Relaxed structures from a DFT study of a regular In-O bond near the interface of amorphous SiO2 on amorphous InGaZnO4 (model 2)

They can include metastable forms and reference structures, such as a clean host or a free molecule. Learned potentials proposed many of the starting structures, and made any amorphous part.

A reaction's end (Ga20H3In20NO150Si35Zn20), relaxed in r2SCAN:
249
Lattice="11 0 0 0 11 0 0 0 26.7144" pbc="T T T"
O 6.992 1.519 0.142
In 8.423 5.867 0.13
In 10.985 9.069 0.062
Zn 9.035 1.198 0.228
O 3.502 9.07 0.156
Zn 10.726 3.562 0.601
O 7.248 4.021 0.558
O 6.707 6.973 0.759
O 6.767 9.549 0.91
Zn 5.907 0.267 1.015
O 9.737 10.575 0.987
Ga 2.54 10.544 1.101
Zn 2.644 7.571 1.229
O 9.707 7.821 1.27
Zn 2.362 2.567 1.702
O 3.947 6.254 1.684
O 4.229 0.07 1.795
O 9.548 2.444 1.787
O 1.429 9.201 1.81
O 1.031 4.088 1.999
O 9.097 5.351 2.111
O 1.63 0.872 2.152
In 8.461 9.254 2.257
Zn 10.567 0.743 2.441
Zn 10.687 6.611 2.384
In 7.887 3.453 2.586
In 5.706 6.676 2.593
O 3.543 3.334 2.945
O 1.482 6.854 2.927
In 2.823 5.247 3.175
O 6.597 1.988 3.331
O 7.466 7.648 3.449
Ga 4.566 10.26 3.452
O 8.933 10.833 3.527
O 6.744 5.077 3.627
Ga 1.643 8.601 3.637
O 3.546 8.749 3.704
In 0.044 3.612 3.763
Ga 8.486 5.996 3.848
O 6.366 10.186 3.757
Zn 4.808 2.379 4.002
O 0.156 1.643 4.233
Zn 1.924 0.843 4.27
Ga 7.358 0.673 4.429
O 9.143 4.088 4.403
O 4.417 6.249 4.423
O 10.059 6.761 4.44
O 3.872 0.61 4.502
O 0.931 10.019 4.619
O 1.532 4.645 5.049
Zn 10.081 0.093 5.136
Zn 6.886 8.678 5.111
Ga 5.723 5.131 5.31
Ga 3.713 7.696 5.475
O 1.796 7.77 5.545
O 8.639 1.371 5.631
O 4.565 3.631 5.571
O 5.032 8.99 5.974
Ga 2.756 3.611 6.088
In 0.236 6.331 6.135
O 6.629 6.737 6.099
O 8.331 9.568 6.06
O 6.189 0.94 6.217
O 2.343 1.797 6.229
In 9.054 3.274 6.418
O 7.043 4.224 6.374
In 4.326 0.025 6.52
Ga 1.092 9.482 6.462
O 10.977 10.973 6.915
O 9.528 5.34 7.13
O 3.98 6.663 7.074
Zn 6.175 2.673 7.216
Zn 7.899 0.408 7.269
Ga 7.711 5.805 7.291
O 2.693 9.857 7.278
Ga 0.88 1.496 7.374
O 10.909 3.053 7.409
O 10.874 8.317 7.44
Zn 5.568 7.75 7.509
Ga 9.057 8.834 7.543
O 2.799 4.08 7.854
O 8.063 2.283 8.11
O 1.075 6.104 8.191
O 8.15 7.44 8.347
Ga 2.959 5.898 8.366
O 4.447 0.554 8.602
O 8.413 10.147 8.738
Zn 3.388 2.448 8.783
Zn 0.093 4.464 8.753
O 5.43 3.006 8.945
O 1.702 1.399 9.018
O 7.105 5.281 9.015
O 5.375 8.712 9.094
Ga 0.659 7.814 9.237
In 3.481 9.717 9.221
O 2.586 7.72 9.623
Ga 8.611 2.655 9.805
Ga 8.667 6.134 9.782
Ga 5.615 4.58 9.871
O 3.996 5.562 9.921
O 0.591 9.574 10.032
Zn 9.907 10.559 9.973
O 10.011 1.5 10.105
O 9.434 4.367 10.157
O 10.277 7.066 10.184
In 7.097 8.937 10.188
Ga 0.753 2 10.446
In 5.278 1.292 10.457
O 1.043 3.87 10.638
O 3.694 2.631 10.743
O 7.376 2.054 11.084
O 7.807 7.063 11.142
O 3.51 10.618 11.134
Ga 3.631 7.069 11.171
O 8.746 9.696 11.413
O 6.144 10.549 11.354
Ga 2.786 4.021 11.454
O 5.898 4.627 11.687
In 1.552 10.177 11.841
Zn 10.581 4.608 11.893
O 5.248 7.739 11.872
O 0.95 1.146 12.023
In 9.572 7.869 12.176
O 2.867 5.737 12.308
O 2.693 8.377 12.377
In 7.755 0.322 12.455
Zn 6.884 3.283 12.646
In 4.573 9.582 12.67
In 6.616 6.286 12.758
O 10.769 6.271 12.8
Zn 1.438 7.029 13.004
O 2.565 3.311 13.127
O 0.048 9.109 13.136
O 6.21 1.691 13.453
O 10.351 3.518 13.578
O 7.981 4.631 13.556
O 9.192 0.65 13.805
O 8.113 7.473 13.757
In 0.995 2.048 13.892
O 1.853 10.635 14.136
O 5.503 10.396 14.295
In 3.224 4.774 14.366
O 5.18 5.962 14.371
Si 9.154 4.07 14.549
Si 0.865 9.46 14.49
Si 5.535 0.951 14.743
O 4.014 1.435 15.07
O 1.416 8.051 15.066
O 8.431 9.67 15.08
Si 8.03 8.145 15.225
Si 9.449 0.013 15.277
O 8.441 2.9 15.441
N 10.885 1.196 15.523
O 1.929 3.064 15.536
O 3.966 8.017 15.535
Si 5.229 7.003 15.63
O 9.742 5.091 15.703
O 6.523 7.919 15.725
O 10.754 9.79 15.744
H 10.502 2.04 15.937
O 2.446 5.882 15.867
O 6.366 1.397 16.089
Si 3.263 2.425 16.091
Si 2.544 7.449 16.087
H 10.366 8.975 16.129
H 0.526 0.868 16.238
O 4.284 3.748 16.179
O 9.005 7.463 16.364
O 8.736 0.552 16.65
Si 7.846 1.884 16.559
Si 9.372 5.994 16.998
O 5.137 6.143 16.995
O 3.002 1.758 17.521
Si 4.725 4.665 17.457
O 2.342 7.979 17.588
O 8.193 5.267 17.854
O 8.046 2.586 18.01
O 5.961 3.933 18.12
O 10.529 6.308 18.098
O 0.692 0.744 18.41
Si 7.492 3.991 18.579
O 3.593 4.711 18.59
Si 1.974 1.741 18.75
O 1.359 3.163 19.198
Si 2.533 8 19.196
O 9.87 9.752 19.289
Si 10.82 0.05 19.605
Si 10.826 6.58 19.683
O 3.012 9.466 19.659
O 3.644 7 19.778
O 1.121 7.533 19.817
O 2.881 1.115 19.933
Si 3.768 5.419 20.046
O 7.529 4.077 20.195
O 9.871 1.145 20.343
O 0.068 5.134 20.399
O 9.661 7.427 20.453
Si 1.216 3.996 20.588
Si 9.258 8.988 20.638
Si 2.546 10.686 20.61
O 5.217 5.227 20.683
O 0.944 10.589 20.688
O 2.597 4.775 20.951
O 7.666 9.063 20.987
Si 6.502 4.548 21.373
O 0.947 2.889 21.739
Si 9.352 0.618 21.797
O 9.789 10.005 21.848
O 7.731 0.57 21.877
O 3.166 10.696 22.07
O 5.931 3.295 22.23
Si 7.196 10.05 22.224
O 7.229 5.614 22.32
O 5.602 9.924 22.308
O 10.009 1.551 22.931
Si 4.414 10.706 23.071
Si 0.433 2.308 23.155
O 9.559 5.061 23.397
O 8.797 7.489 23.384
O 4.979 1.165 23.452
Si 5.371 2.715 23.615
Si 8.215 5.974 23.552
O 7.8 9.802 23.717
O 1.366 1.276 24.008
O 3.993 3.433 24.155
O 0.428 3.54 24.179
O 0.906 6.061 24.259
Si 8.845 8.753 24.397
O 3.9 9.993 24.413
Si 10.737 4.951 24.478
O 6.514 2.947 24.753
O 3.18 7.424 24.773
O 10.287 9.261 24.842
O 7.551 5.74 24.975
Si 2.033 6.43 25.362
Si 3.983 8.707 25.379
O 5.56 8.347 25.458
Si 1.214 1.318 25.639
Si 3.478 3.586 25.684
O 8.141 8.284 25.806
O 2.752 5.018 25.866
O 10.22 4.952 26.036
O 10.796 1.884 26.186
O 2.395 2.419 26.214
O 1.546 10.861 26.251
Si 6.388 2.991 26.374
O 4.773 3.246 26.645
O 1.284 7.191 26.577
Si 6.715 8.313 26.558

A reaction's end (Ga20H3In20NO150Si35Zn20), relaxed in r2SCAN:
249
Lattice="11 0 0 0 11 0 0 0 26.7144" pbc="T T T"
O 6.988 1.443 0.146
In 8.388 5.782 0.088
In 0.002 9.024 0.084
Zn 9.024 1.149 0.237
O 3.537 9.053 0.168
O 7.25 3.945 0.527
Zn 10.714 3.516 0.618
O 6.701 6.909 0.742
O 6.809 9.491 0.909
Zn 5.91 0.183 1.021
O 9.748 10.538 0.995
Ga 2.548 10.521 1.116
Zn 2.669 7.564 1.254
O 9.732 7.803 1.307
Zn 2.344 2.546 1.728
O 3.953 6.228 1.685
O 4.23 0.051 1.805
O 9.53 2.403 1.787
O 1.442 9.175 1.817
O 1.007 4.07 2.019
O 9.063 5.32 2.092
O 1.62 0.845 2.164
In 8.489 9.219 2.274
Zn 10.558 0.721 2.449
Zn 10.695 6.539 2.36
In 7.88 3.426 2.582
In 5.71 6.65 2.591
O 1.478 6.827 2.937
O 3.531 3.322 2.956
In 2.824 5.235 3.184
O 6.585 1.98 3.341
O 7.456 7.629 3.454
Ga 4.55 10.249 3.469
O 8.922 10.814 3.536
O 6.735 5.053 3.635
Ga 1.611 8.58 3.641
O 3.518 8.742 3.703
In 0.042 3.6 3.796
Ga 8.475 5.972 3.835
O 6.351 10.175 3.753
Zn 4.802 2.38 4.013
O 0.142 1.628 4.246
Zn 1.901 0.822 4.272
Ga 7.342 0.657 4.427
O 9.125 4.06 4.398
O 4.42 6.246 4.41
O 10.052 6.726 4.42
O 3.845 0.614 4.491
O 0.896 10.005 4.613
Zn 10.064 0.084 5.148
O 1.524 4.632 5.068
Zn 6.866 8.667 5.111
Ga 5.708 5.128 5.322
Ga 3.698 7.703 5.449
O 1.771 7.767 5.538
O 8.611 1.337 5.641
O 4.546 3.629 5.587
O 5.012 8.999 5.958
Ga 2.744 3.604 6.12
In 0.224 6.323 6.116
O 6.627 6.718 6.114
O 8.291 9.559 6.088
O 6.157 0.951 6.219
O 2.335 1.788 6.264
In 9.011 3.239 6.406
O 7.017 4.211 6.398
In 4.286 0.056 6.506
Ga 1.063 9.468 6.457
O 10.959 10.958 6.926
O 3.953 6.659 7.02
O 9.525 5.3 7.114
O 2.668 9.868 7.247
Zn 7.84 0.377 7.28
Zn 6.124 2.674 7.253
Ga 7.708 5.78 7.314
Ga 0.866 1.472 7.4
O 10.866 3.009 7.403
O 10.841 8.305 7.431
Zn 5.547 7.73 7.483
Ga 9.022 8.822 7.569
O 2.774 4.099 7.881
O 8.016 2.26 8.115
O 1.041 6.084 8.168
Ga 2.94 5.937 8.345
O 8.164 7.392 8.35
O 4.398 0.594 8.573
Zn 10.985 4.488 8.66
O 8.345 10.113 8.773
Zn 3.314 2.492 8.853
O 5.366 3.044 8.985
O 5.386 8.714 9.048
O 1.646 1.414 9.07
O 7.158 5.227 9.057
Ga 0.632 7.801 9.215
In 3.507 9.692 9.159
O 2.543 7.732 9.54
Ga 8.577 2.68 9.793
O 4.123 5.732 9.794
Ga 8.685 6.155 9.804
Ga 5.612 4.63 9.893
O 0.486 9.563 10.016
Zn 9.814 10.552 10
O 9.468 4.364 10.123
O 9.937 1.488 10.152
O 10.293 7.058 10.214
In 7.016 8.918 10.277
In 5.236 1.304 10.414
Ga 0.671 1.977 10.498
O 3.658 2.611 10.839
O 1.033 3.797 10.796
O 3.469 10.581 11.042
O 7.319 2.113 11.063
Ga 3.673 7.064 11.114
O 7.856 7.1 11.172
O 6.07 10.585 11.302
O 8.716 9.712 11.501
Ga 2.722 3.902 11.643
O 5.832 4.731 11.726
In 1.544 10.101 11.729
Zn 10.57 4.654 11.869
O 5.28 7.832 11.853
O 0.881 1.087 12.079
O 2.955 5.674 12.223
In 9.631 7.92 12.253
O 2.69 8.259 12.272
In 7.623 0.373 12.4
Zn 6.833 3.348 12.603
In 4.385 9.619 12.727
O 10.78 6.278 12.802
In 6.676 6.384 12.764
Zn 1.444 7.042 13.167
O 0.286 9.043 13.298
O 6.126 1.79 13.429
O 2.572 3.412 13.422
O 8.023 4.665 13.413
O 10.301 3.406 13.519
O 8.177 7.523 13.843
O 2.4 10.514 13.778
O 8.909 0.632 13.878
In 0.94 2.083 13.87
In 3.461 5.083 14.238
O 5.526 10.446 14.203
O 5.282 6.191 14.411
Si 9.136 4.088 14.465
Si 1.114 9.853 14.475
Si 5.551 0.974 14.716
O 0.133 0.058 15.001
O 2.162 6.498 15.079
O 4.104 1.552 15.197
Si 9.49 10.908 15.165
O 8.328 3.012 15.398
Si 8.222 7.988 15.408
O 9.018 9.399 15.392
O 9.779 5.123 15.515
O 4.044 8.216 15.606
O 1.599 2.506 15.739
Si 5.321 7.217 15.708
O 1.456 8.924 15.744
O 6.634 8.105 15.803
O 6.539 1.168 16.002
Si 2.532 7.768 16.041
Si 3.137 2.429 16.124
O 3.836 4 16.157
Si 7.936 1.843 16.441
O 9.132 0.756 16.491
O 8.878 7.095 16.539
O 5.089 6.209 16.959
H 10.138 3.104 17.121
Si 9.496 5.64 17.089
H 0.458 4.018 17.195
Si 4.625 4.745 17.432
N 10.504 3.951 17.54
O 2.548 7.52 17.625
O 3.177 1.965 17.66
O 5.859 3.849 17.872
O 8.171 5.061 17.888
O 7.935 2.413 17.955
O 10.524 6.352 18.196
O 0.786 0.845 18.456
Si 7.358 3.821 18.495
H 10.575 3.771 18.535
O 3.615 4.862 18.666
Si 2.098 1.78 18.837
Si 2.613 7.94 19.186
O 9.919 9.812 19.304
O 1.52 3.2 19.35
O 3.009 9.485 19.427
Si 10.896 0.093 19.607
Si 10.887 6.615 19.736
O 1.197 7.551 19.832
O 2.989 1.076 19.987
O 3.725 7.095 19.981
O 7.359 3.816 20.112
Si 3.842 5.505 20.149
O 9.96 1.187 20.38
O 0.169 5.162 20.467
O 9.768 7.479 20.548
Si 2.612 10.604 20.537
Si 1.334 4.053 20.722
O 5.309 5.265 20.697
Si 9.343 9.034 20.659
O 1.014 10.563 20.664
O 7.749 9.096 21.005
O 2.708 4.835 21.082
Si 6.514 4.435 21.354
Si 9.42 0.648 21.826
O 1.044 2.934 21.846
O 7.799 0.583 21.934
O 9.869 10.046 21.876
O 3.242 10.436 21.982
O 5.846 3.265 22.243
O 7.392 5.439 22.233
Si 7.284 10.049 22.264
O 5.697 9.891 22.366
O 10.06 1.592 22.964
Si 4.428 10.612 23.042
Si 0.493 2.31 23.224
O 4.866 1.123 23.378
O 9.654 5.005 23.413
O 8.795 7.411 23.37
Si 8.275 5.873 23.515
Si 5.302 2.649 23.614
O 7.893 9.766 23.748
O 1.401 1.235 24.046
O 3.949 3.379 24.191
O 0.506 3.51 24.288
O 0.956 6.035 24.293
Si 8.888 8.658 24.402
O 3.9 9.937 24.4
Si 10.796 4.925 24.527
O 6.463 2.826 24.744
O 3.233 7.366 24.817
O 7.561 5.618 24.912
O 10.338 9.13 24.853
Si 2.073 6.393 25.408
Si 4.013 8.675 25.392
O 5.597 8.342 25.454
Si 1.218 1.273 25.675
Si 3.469 3.535 25.727
O 8.17 8.17 25.804
O 2.765 4.974 25.926
O 10.239 4.938 26.07
O 10.793 1.832 26.207
O 2.388 2.374 26.27
O 1.55 10.812 26.271
Si 6.376 2.905 26.367
O 1.315 7.159 26.61
Si 6.745 8.26 26.556
O 4.772 3.182 26.669

A reaction's end (Ga20H3In20NO150Si35Zn20), relaxed in r2SCAN:
249
Lattice="11 0 0 0 11 0 0 0 26.7144" pbc="T T T"
In 0.034 9.03 0.062
O 3.538 9.055 0.128
In 8.492 5.84 0.156
Zn 9.077 1.155 0.259
O 7.049 1.477 0.251
Zn 10.776 3.505 0.62
O 7.272 4.002 0.608
O 6.744 6.943 0.744
O 6.823 9.512 0.922
O 9.789 10.531 1.01
Zn 5.95 0.214 1.091
Ga 2.574 10.517 1.105
Zn 2.687 7.565 1.232
O 9.745 7.775 1.26
Zn 2.397 2.535 1.735
O 3.974 6.237 1.681
O 4.247 0.034 1.818
O 9.582 2.421 1.81
O 1.462 9.169 1.804
O 1.064 4.062 2.022
O 9.133 5.328 2.134
O 1.655 0.842 2.163
In 8.512 9.22 2.261
Zn 10.723 6.571 2.386
Zn 10.596 0.718 2.458
In 7.916 3.429 2.612
In 5.738 6.657 2.575
O 1.503 6.84 2.942
O 3.567 3.323 2.976
In 2.841 5.236 3.17
O 6.604 1.987 3.357
O 7.484 7.643 3.449
Ga 4.558 10.25 3.494
O 8.931 10.821 3.528
O 6.762 5.078 3.642
Ga 1.632 8.592 3.642
O 3.531 8.741 3.711
In 0.06 3.602 3.785
O 6.361 10.182 3.767
Ga 8.501 5.994 3.853
Zn 4.824 2.372 4.047
O 0.154 1.631 4.241
Zn 1.924 0.834 4.279
Ga 7.36 0.656 4.431
O 9.153 4.088 4.415
O 4.425 6.256 4.415
O 10.065 6.772 4.444
O 3.867 0.611 4.524
O 0.916 10.016 4.612
Zn 10.059 0.095 5.144
O 1.534 4.659 5.052
Zn 6.875 8.673 5.119
Ga 5.72 5.163 5.315
Ga 3.702 7.707 5.46
O 8.614 1.372 5.64
O 4.573 3.644 5.609
O 1.778 7.785 5.556
O 5.005 9.017 5.967
Ga 2.753 3.627 6.09
In 0.227 6.35 6.141
O 6.609 6.784 6.117
O 8.307 9.593 6.064
O 6.146 0.977 6.244
O 2.323 1.82 6.208
In 8.997 3.292 6.413
O 7.018 4.274 6.395
Ga 1.077 9.494 6.464
In 4.305 0.044 6.554
O 10.962 10.989 6.908
O 9.504 5.374 7.144
O 3.949 6.684 7.055
Zn 6.078 2.736 7.23
Zn 7.836 0.452 7.285
Ga 0.85 1.531 7.331
Ga 7.688 5.854 7.313
O 2.665 9.889 7.291
O 10.867 3.083 7.372
Zn 5.51 7.788 7.525
O 10.85 8.353 7.464
Ga 9.038 8.879 7.549
O 2.769 4.105 7.853
O 7.95 2.345 8.084
O 1.04 6.137 8.199
Ga 2.919 5.923 8.343
O 8.124 7.497 8.372
O 4.384 0.619 8.638
Zn 10.983 4.526 8.705
O 8.37 10.186 8.746
Zn 3.326 2.51 8.845
O 1.662 1.435 8.984
O 5.357 3.063 9
O 7.053 5.359 9.03
O 5.336 8.808 9.074
In 3.415 9.777 9.249
Ga 0.604 7.853 9.272
O 2.512 7.799 9.639
Ga 8.512 2.741 9.763
Ga 8.604 6.217 9.824
O 9.895 1.549 9.909
Ga 5.547 4.673 9.874
O 3.99 5.692 9.857
Zn 9.872 10.611 9.971
O 9.344 4.432 10.138
O 0.519 9.606 10.095
O 10.227 7.112 10.228
In 7.071 9.005 10.161
Ga 0.607 2.027 10.329
In 5.209 1.356 10.489
O 0.908 3.879 10.585
O 3.607 2.69 10.849
O 7.348 2.123 11.087
Ga 3.498 7.078 11.172
O 7.767 7.175 11.195
O 3.405 10.691 11.158
O 6.103 10.591 11.318
Ga 2.557 3.973 11.538
O 8.749 9.779 11.465
O 5.887 4.717 11.67
O 5.144 7.745 11.832
O 0.63 1.129 11.885
Zn 10.497 4.693 11.851
In 1.456 10.208 11.914
O 2.736 5.721 12.226
In 9.518 7.947 12.28
In 7.72 0.406 12.41
O 2.611 8.421 12.427
Zn 6.826 3.381 12.635
In 4.503 9.579 12.589
O 10.66 6.303 12.828
In 6.535 6.388 12.768
O 2.063 3.457 13.231
O 6.176 1.725 13.35
Zn 1.28 7.196 13.268
O 10.023 3.434 13.426
O 0.116 9.006 13.434
O 7.841 4.791 13.623
In 0.662 2.041 13.758
O 7.985 7.651 13.874
O 1.486 0.089 14.046
O 8.887 0.443 14.063
O 5.321 10.437 14.214
In 3.002 5.01 14.285
O 5.005 5.94 14.274
Si 9.021 4.126 14.526
Si 5.455 0.982 14.612
Si 0.669 9.881 14.723
O 4.027 1.697 14.924
O 1.935 6.632 15.096
O 8.223 3.053 15.473
Si 7.916 7.928 15.477
O 4.058 8.098 15.534
Si 8.98 10.757 15.516
O 9.899 4.98 15.636
Si 5.058 6.839 15.634
O 1.687 9.127 15.685
O 7.986 9.51 15.731
O 10.502 10.287 15.737
O 6.37 1.179 15.94
N 0.246 2.248 15.902
O 2.591 3.798 15.86
O 6.514 7.333 16.002
Si 2.526 7.832 16.034
H 10.281 2.464 16.12
Si 3.578 2.595 16.191
H 0.848 3.018 16.203
H 0.465 1.412 16.438
O 8.998 7.21 16.441
Si 7.643 1.972 16.532
O 8.773 0.831 16.716
O 4.943 3.274 16.774
O 4.397 5.887 16.757
Si 9.644 5.842 17.008
O 2.796 1.668 17.249
Si 4.879 4.632 17.636
O 2.509 7.679 17.631
O 7.446 2.644 17.984
O 8.834 4.888 18.042
O 10.845 6.317 18.002
O 6.33 5.03 18.168
O 0.687 0.666 18.351
Si 2 1.629 18.635
Si 7.566 4.114 18.647
O 3.893 4.363 18.868
O 1.448 3.05 19.179
Si 2.676 7.822 19.221
O 9.915 9.665 19.26
Si 10.97 6.497 19.632
Si 10.883 10.945 19.566
O 3.005 0.948 19.697
O 3.173 9.291 19.669
O 3.77 6.797 19.796
O 1.268 7.418 19.896
Si 3.854 5.253 20.226
O 9.961 1.046 20.334
O 7.509 3.987 20.253
O 0.115 5.019 20.316
O 9.763 7.324 20.367
Si 2.67 10.582 20.501
Si 1.246 3.877 20.569
Si 9.34 8.876 20.604
O 1.066 10.48 20.587
O 2.585 4.672 21.028
O 5.21 5.134 21.037
O 7.751 8.928 20.981
Si 6.572 4.438 21.505
O 0.954 2.765 21.712
O 7.804 0.448 21.818
Si 9.426 0.503 21.774
O 9.887 9.895 21.812
O 3.288 10.751 21.959
Si 7.261 9.94 22.189
O 6.097 3.129 22.33
O 5.665 9.828 22.276
O 7.34 5.527 22.379
O 10.051 1.436 22.93
Si 4.474 10.622 23.028
Si 0.469 2.208 23.148
O 9.651 4.987 23.419
O 8.906 7.419 23.41
O 5.078 1.03 23.538
Si 8.322 5.91 23.593
Si 5.467 2.583 23.695
O 7.867 9.724 23.685
O 1.403 1.188 24.015
O 4.08 3.316 24.197
O 0.491 3.447 24.169
O 0.996 5.968 24.28
O 3.866 9.853 24.3
Si 8.914 8.703 24.397
Si 10.823 4.865 24.498
O 6.587 2.85 24.843
O 3.274 7.312 24.817
O 10.344 9.236 24.847
O 7.645 5.686 25.011
Si 2.106 6.343 25.397
O 5.617 8.368 25.45
Si 4.024 8.652 25.36
Si 1.245 1.258 25.644
Si 3.536 3.493 25.714
O 8.193 8.256 25.804
O 2.813 4.925 25.899
O 10.292 4.884 26.052
O 10.832 1.831 26.199
O 2.437 2.339 26.229
O 1.568 10.803 26.263
Si 6.434 2.932 26.456
O 1.34 7.126 26.589
Si 6.766 8.291 26.553
O 4.812 3.164 26.704

A reaction's end (Ga20H3In20NO150Si35Zn20), relaxed in r2SCAN:
249
Lattice="11 0 0 0 11 0 0 0 26.7144" pbc="T T T"
In 8.442 5.851 0.143
In 0.02 9.048 0.081
O 3.52 9.065 0.147
Zn 9.066 1.174 0.246
O 7.028 1.486 0.179
Zn 10.746 3.542 0.614
O 7.276 3.994 0.557
O 6.712 6.956 0.755
O 6.799 9.53 0.931
O 9.771 10.553 1.007
Zn 5.947 0.25 1.079
Ga 2.568 10.531 1.114
Zn 2.672 7.564 1.238
O 9.735 7.8 1.28
Zn 2.382 2.554 1.716
O 3.967 6.244 1.695
O 4.253 0.043 1.821
O 9.57 2.428 1.8
O 1.46 9.183 1.822
O 1.051 4.074 2.01
O 9.113 5.336 2.119
O 1.655 0.859 2.163
In 8.493 9.233 2.271
Zn 10.71 6.588 2.397
Zn 10.59 0.727 2.458
In 7.904 3.435 2.592
In 5.726 6.668 2.601
O 1.501 6.842 2.942
O 3.568 3.325 2.952
In 2.842 5.236 3.184
O 6.612 1.966 3.332
O 7.487 7.635 3.459
Ga 4.58 10.242 3.485
O 8.948 10.817 3.541
O 6.759 5.065 3.632
Ga 1.658 8.586 3.655
O 3.559 8.731 3.723
In 0.061 3.599 3.776
O 6.383 10.171 3.776
Ga 8.503 5.981 3.857
Zn 4.825 2.362 4.014
O 0.17 1.629 4.24
Zn 1.94 0.829 4.286
Ga 7.373 0.658 4.443
O 9.156 4.077 4.407
O 4.429 6.239 4.436
O 3.888 0.598 4.524
O 10.075 6.75 4.451
O 0.949 10.008 4.633
O 1.548 4.638 5.05
Zn 6.907 8.665 5.132
Zn 10.09 0.084 5.151
Ga 5.737 5.126 5.315
Ga 3.729 7.687 5.492
O 8.648 1.366 5.64
O 4.583 3.62 5.58
O 1.808 7.765 5.566
O 5.043 8.988 5.987
Ga 2.77 3.598 6.082
O 6.634 6.741 6.104
O 8.344 9.572 6.085
O 6.197 0.937 6.234
O 2.347 1.789 6.227
In 0.249 6.335 6.155
In 9.056 3.273 6.422
O 7.054 4.229 6.382
In 4.341 0.014 6.547
Ga 1.111 9.483 6.483
O 10.988 10.972 6.924
O 9.539 5.345 7.136
O 3.993 6.67 7.097
Zn 6.17 2.68 7.226
Zn 7.904 0.411 7.288
Ga 7.719 5.814 7.297
O 2.704 9.858 7.311
Ga 0.883 1.503 7.374
O 10.916 3.062 7.4
Zn 5.578 7.76 7.537
O 10.896 8.335 7.482
Ga 9.077 8.846 7.57
O 2.801 4.069 7.845
O 8.054 2.292 8.109
O 1.094 6.12 8.214
O 8.154 7.448 8.343
Ga 2.963 5.875 8.361
O 4.452 0.567 8.629
Zn 0.081 4.478 8.749
Zn 3.387 2.447 8.79
O 8.426 10.154 8.771
O 1.702 1.393 9.017
O 5.422 3.024 8.951
O 7.085 5.309 9.018
O 5.392 8.754 9.104
Ga 0.669 7.832 9.286
In 3.486 9.743 9.266
O 2.579 7.781 9.691
Ga 8.598 2.681 9.8
Ga 8.652 6.157 9.791
Ga 5.589 4.608 9.865
O 3.968 5.582 9.922
Zn 9.917 10.585 10.012
O 9.997 1.524 10.074
O 9.414 4.389 10.149
O 10.266 7.076 10.184
In 7.111 8.96 10.211
O 0.565 9.566 10.158
Ga 0.742 2.004 10.435
In 5.264 1.311 10.486
O 1.025 3.88 10.596
O 3.68 2.649 10.751
O 7.361 2.078 11.079
O 7.81 7.106 11.147
Ga 3.581 7.108 11.22
O 3.501 10.641 11.181
Ga 2.76 4.053 11.423
O 6.15 10.559 11.387
O 8.782 9.716 11.466
O 5.861 4.667 11.681
Zn 10.594 4.654 11.864
O 5.227 7.764 11.886
In 1.549 10.193 11.95
O 0.883 1.159 12.014
In 9.624 7.894 12.195
O 2.84 5.755 12.285
In 7.76 0.363 12.446
O 2.705 8.422 12.522
Zn 6.845 3.321 12.624
In 6.607 6.327 12.745
In 4.58 9.604 12.709
O 10.798 6.297 12.775
O 2.475 3.349 13.092
Zn 1.448 7.048 13.263
O 6.183 1.723 13.436
O 0.178 8.954 13.421
O 7.93 4.705 13.5
O 10.282 3.58 13.551
O 8.133 7.513 13.744
O 9.202 0.74 13.764
In 0.912 2.109 13.893
O 1.691 10.908 14.162
In 3.197 4.823 14.303
O 5.172 5.967 14.393
O 5.34 10.502 14.376
Si 9.088 4.148 14.506
Si 5.433 1.072 14.733
Si 0.849 9.686 14.701
O 3.932 1.661 14.991
O 8.336 9.77 15.001
O 2.115 6.36 15.169
Si 8.052 8.22 15.191
Si 9.34 0.149 15.267
O 8.321 2.99 15.375
O 1.856 3.272 15.514
N 10.74 1.406 15.574
Si 5.27 7.014 15.642
O 4.051 8.069 15.557
O 9.655 5.16 15.676
O 6.578 7.899 15.736
O 1.572 8.773 15.781
O 10.584 10.024 15.803
H 10.341 2.268 15.925
O 6.219 1.576 16.094
Si 3.161 2.57 16.071
Si 2.598 7.606 16.09
H 10.246 9.202 16.219
H 0.333 1.101 16.338
O 4.147 3.908 16.257
O 9.056 7.578 16.344
Si 7.726 2.011 16.523
O 8.545 0.638 16.602
Si 9.328 6.078 16.972
O 5.117 6.193 17.024
O 2.893 1.786 17.434
Si 4.687 4.746 17.544
O 2.65 7.438 17.685
O 8.105 5.397 17.822
O 8.032 2.714 17.956
O 10.496 6.28 18.082
O 5.918 3.982 18.174
O 0.649 0.722 18.396
Si 7.469 4.094 18.568
Si 1.94 1.708 18.718
O 3.571 4.822 18.689
O 1.368 3.129 19.213
Si 2.594 7.868 19.24
O 9.848 9.719 19.288
O 3.017 9.403 19.509
Si 10.818 0.001 19.604
Si 10.83 6.551 19.659
O 1.1 7.539 19.742
O 2.897 1.039 19.834
O 3.594 6.985 20.134
O 7.564 4.134 20.182
Si 3.76 5.389 20.208
O 9.897 1.101 20.37
O 0.112 5.118 20.383
O 9.672 7.383 20.454
Si 2.578 10.604 20.51
Si 1.213 3.941 20.613
Si 9.269 8.942 20.645
O 0.977 10.509 20.632
O 5.227 5.16 20.769
O 7.683 9.005 21.011
O 2.608 4.647 21.056
Si 6.553 4.519 21.407
O 0.891 2.823 21.736
Si 9.366 0.566 21.816
O 9.819 9.957 21.849
O 7.744 0.514 21.875
O 3.221 10.609 21.963
O 6.032 3.236 22.249
Si 7.218 9.997 22.243
O 7.265 5.6 22.344
O 5.629 9.852 22.332
O 10.002 1.491 22.969
Si 4.415 10.652 23.03
Si 0.423 2.26 23.174
O 4.967 1.122 23.398
O 9.594 5.037 23.408
O 8.839 7.464 23.408
Si 5.412 2.654 23.613
Si 8.253 5.952 23.573
O 7.838 9.777 23.732
O 1.376 1.237 24.015
O 4.046 3.395 24.156
O 0.445 3.503 24.185
O 0.946 6.022 24.272
Si 8.879 8.729 24.42
O 3.867 9.955 24.369
Si 10.77 4.921 24.492
O 6.545 2.856 24.766
O 3.224 7.386 24.789
O 10.318 9.241 24.863
O 7.58 5.709 24.989
Si 2.073 6.396 25.376
Si 4 8.697 25.371
O 5.588 8.381 25.457
Si 1.239 1.292 25.649
Si 3.518 3.549 25.682
O 8.164 8.259 25.822
O 2.795 4.981 25.869
O 10.245 4.93 26.046
O 10.824 1.863 26.2
O 2.428 2.388 26.21
O 1.568 10.838 26.266
Si 6.421 2.947 26.387
O 1.321 7.16 26.587
Si 6.734 8.306 26.567
O 4.806 3.208 26.651
